Relaxed structures from a DFT study of these cases:
- the reaction Si* + F* + HBr(g) → SiBr* + HF(g) at a top Si atom (originally bonded to 3 O and 1 F) on α-cristobalite SiO2(101) with 4.9 F per nm²
- a top Si atom (originally bonded to 3 O and 1 F) carrying 1 Br (the surface has 1 F fewer) on α-cristobalite SiO2(101) with 4.9 F per nm²

They can include metastable forms and reference structures, such as a clean host or a free molecule. Learned potentials proposed many of the starting structures, and made any amorphous part.

A slab (BrF7H8O56Si32), relaxed in r2SCAN+rVV10 with the first 40 atoms held:
104
Lattice="12.8567 0 0 -2.0524 12.6918 0 0 0 27.5" pbc="T T F"
H 7.08 2.814 6
H 3.353 5.987 6
H -0.375 9.16 6
H 8.755 12.333 6
H 1.73 0.184 6.474
H 10.859 3.357 6.474
H 7.132 6.53 6.474
H 3.405 9.703 6.474
O 5.86 1.102 7.332
O 2.133 4.275 7.332
O 11.262 7.448 7.332
O 7.535 10.621 7.332
Si 6.589 2.542 7.355
Si 2.862 5.715 7.355
Si -0.866 8.888 7.355
Si 8.264 12.061 7.355
Si 2.254 0.295 7.843
O 9.267 0.518 7.773
Si 11.383 3.467 7.843
O 5.539 3.691 7.773
Si 7.656 6.64 7.843
O 1.812 6.864 7.773
Si 3.929 9.813 7.843
O 10.941 10.037 7.773
O 0 2.816 7.898
O 9.129 5.989 7.898
O 5.402 9.162 7.898
O 1.675 12.335 7.898
Si 5.232 0.017 8.345
O 2.383 1.84 8.29
Si 1.505 3.19 8.345
O 11.512 5.013 8.29
Si 10.634 6.363 8.345
O 7.785 8.186 8.29
Si 6.907 9.536 8.345
O 4.058 11.358 8.29
O 7.806 2.577 8.414
O 4.078 5.75 8.414
O 0.351 8.923 8.414
O 9.481 12.096 8.414
Si 9.104 1.719 8.845
Si 5.376 4.891 8.846
Si 1.649 8.064 8.845
Si 10.779 11.238 8.845
O 10.408 2.674 8.866
O 6.68 5.846 8.865
O 2.952 9.02 8.865
O -0.774 12.193 8.865
O 5.266 0.643 9.833
O 1.533 3.82 9.832
O 10.666 6.993 9.833
O 6.937 10.168 9.832
O 8.901 1.127 10.331
O 5.176 4.3 10.333
O 1.449 7.469 10.33
O 10.58 10.647 10.333
Si 4.711 0.396 11.326
O 0.251 2.127 11.348
Si 0.992 3.562 11.329
O 9.367 5.295 11.326
Si 10.112 6.728 11.324
O 5.635 8.472 11.323
Si 6.382 9.903 11.323
O 1.901 11.661 11.349
O 3.683 1.579 11.707
O -0.051 4.723 11.733
O 9.071 7.891 11.728
O 5.342 11.066 11.73
Si 9.518 1.286 11.817
Si 5.788 4.461 11.821
Si 2.061 7.636 11.818
Si -1.668 10.806 11.823
O 10.989 0.628 11.877
O 7.257 3.798 11.889
O 3.529 6.971 11.891
O -0.198 10.144 11.894
O 9.662 2.841 12.229
O 5.937 6.018 12.225
O 2.211 9.194 12.215
O -1.521 12.36 12.238
Si 12.492 1 12.319
Si 8.765 4.172 12.31
Si 5.037 7.347 12.308
Si 1.309 10.52 12.317
O 5.93 0.434 12.382
O 2.216 3.618 12.378
O 11.326 6.769 12.386
O 7.596 9.94 12.384
O 8.537 0.516 12.836
Si 3.506 2.749 12.815
O 4.807 3.702 12.847
Si -0.221 5.926 12.797
O 1.074 6.877 12.838
Si 8.903 9.092 12.794
O 10.202 10.038 12.837
Si 5.179 12.271 12.794
F 12.502 1.546 13.792
F 8.802 4.728 13.78
F 5.076 7.904 13.777
F 1.344 11.048 13.797
F -0.426 5.334 14.233
F 8.694 8.499 14.229
F 4.965 11.681 14.229
Br 3.199 1.89 14.788
